Relaxed structures: GdInO3

Films of GdInO3 were cut with (001) or (100) faces. Each has the bulk's composition, and bare surfaces. Indices refer to the conventional cell of the ordered crystal (Pnma). The in-plane lattice was held at the bulk's, and all atoms relaxed.

GdInO3 (Pnma), spin-polarized, relaxed in r2SCAN:
{"group": "Pnma", "cell": {"a": 5.862, "b": 8.126, "c": 5.542}, "sites": [["Gd", "4c", 0.0637, 0.25, 0.4786], ["In", "4a", 0, 0, 0], ["O", "4c", 0.0622, 0.75, 0.1362], ["O", "8d", 0.1919, 0.5704, 0.6879]]}

The (001) surface of GdInO3 (Pnma), 8.3 Å film, spin-polarized, relaxed in PBEsol:
30
Lattice="5.8436 0 0 0 8.1156 0 0 0 20.5905" pbc="T T F"
O 0.925 4.243 6.7
O 0.925 7.93 6.7
O 2.718 2.029 7.076
O 3.577 6.087 7.427
Gd 5.826 6.087 7.379
In 2.855 4.103 7.477
In 2.855 8.07 7.477
Gd 0.499 2.029 7.591
O 4.678 0.572 8.534
O 4.678 3.486 8.534
O 1.792 0.564 9.308
O 1.792 3.494 9.308
O 0.481 6.087 9.535
Gd 3.387 2.029 9.825
In 0 0 10.295
In 0 4.058 10.295
Gd 2.457 6.087 10.765
O 5.362 2.029 11.056
O 4.052 4.622 11.283
O 4.052 7.552 11.283
O 1.165 4.629 12.056
O 1.165 7.544 12.056
Gd 5.344 6.087 12.999
In 2.989 0.046 13.113
In 2.989 4.012 13.113
Gd 0.018 2.029 13.211
O 2.267 2.029 13.164
O 3.125 6.087 13.514
O 4.919 0.185 13.89
O 4.919 3.873 13.89

The (001) surface of GdInO3 (Pnma), 8.3 Å film, spin-polarized, relaxed in r2SCAN:
30
Lattice="5.8607 0 0 0 8.1323 0 0 0 20.5905" pbc="T T F"
O 0.904 4.257 6.702
O 0.904 7.941 6.702
O 2.689 2.033 7.011
Gd 5.796 6.099 7.379
In 2.841 4.085 7.482
O 3.511 6.099 7.538
In 2.841 8.113 7.482
Gd 0.453 2.033 7.561
O 4.663 0.581 8.555
O 4.663 3.485 8.555
O 1.798 0.551 9.314
O 1.798 3.515 9.314
O 0.445 6.099 9.537
Gd 3.372 2.033 9.916
In 0 0 10.295
In 0 4.066 10.295
Gd 2.488 6.099 10.674
O 5.416 2.033 11.053
O 4.063 4.617 11.277
O 4.063 7.582 11.277
O 1.197 4.648 12.035
O 1.197 7.551 12.035
Gd 5.408 6.099 13.029
In 3.02 0.019 13.108
O 2.35 2.033 13.053
In 3.02 4.047 13.108
Gd 0.065 2.033 13.211
O 3.172 6.099 13.58
O 4.957 0.191 13.888
O 4.957 3.875 13.888

The (100) surface of GdInO3 (Pnma), 8.8 Å film, spin-polarized, relaxed in PBEsol:
30
Lattice="8.1156 0 0 0 5.5171 0 0 0 21.0878" pbc="T T F"
O 4.232 3.561 6.809
O 7.942 3.561 6.809
O 6.087 0.766 7.232
Gd 2.029 2.882 7.376
In 4.199 5.451 7.676
In 7.974 5.451 7.676
O 2.029 4.995 7.835
Gd 6.087 2.854 7.893
O 0.607 1.654 8.719
O 3.45 1.654 8.719
O 4.627 4.505 9.513
O 7.547 4.505 9.513
Gd 2.029 0.151 10.098
O 6.087 2.005 10.206
In 0 2.759 10.544
In 4.058 2.759 10.544
O 2.029 3.512 10.882
Gd 6.087 5.366 10.99
O 0.569 1.012 11.574
O 3.489 1.012 11.574
O 4.665 3.864 12.369
O 7.508 3.864 12.369
Gd 2.029 2.663 13.195
O 6.087 0.522 13.252
In 0.142 0.066 13.412
In 3.916 0.066 13.412
Gd 6.087 2.635 13.712
O 2.029 4.751 13.856
O 0.174 1.956 14.279
O 3.884 1.956 14.279

The (100) surface of GdInO3 (Pnma), 8.8 Å film, spin-polarized, relaxed in r2SCAN:
30
Lattice="8.1323 0 0 0 5.5404 0 0 0 21.0878" pbc="T T F"
O 4.241 3.591 6.786
O 7.958 3.591 6.786
O 6.099 0.749 7.245
Gd 2.033 2.898 7.365
In 4.201 5.474 7.669
In 7.997 5.474 7.669
O 2.033 5.026 7.822
Gd 6.099 2.86 7.872
O 0.592 1.662 8.713
O 3.474 1.662 8.713
O 4.622 4.519 9.504
O 7.577 4.519 9.504
Gd 2.033 0.15 10.105
O 6.099 2.03 10.224
In 0 2.77 10.544
In 4.066 2.77 10.544
O 2.033 3.511 10.863
Gd 6.099 5.39 10.982
O 0.556 1.021 11.583
O 3.51 1.021 11.583
O 4.658 3.878 12.375
O 7.541 3.878 12.375
Gd 2.033 2.68 13.216
O 6.099 0.515 13.265
In 0.135 0.067 13.419
In 3.931 0.067 13.419
Gd 6.099 2.643 13.722
O 2.033 4.792 13.843
O 0.174 1.949 14.302
O 3.892 1.949 14.302
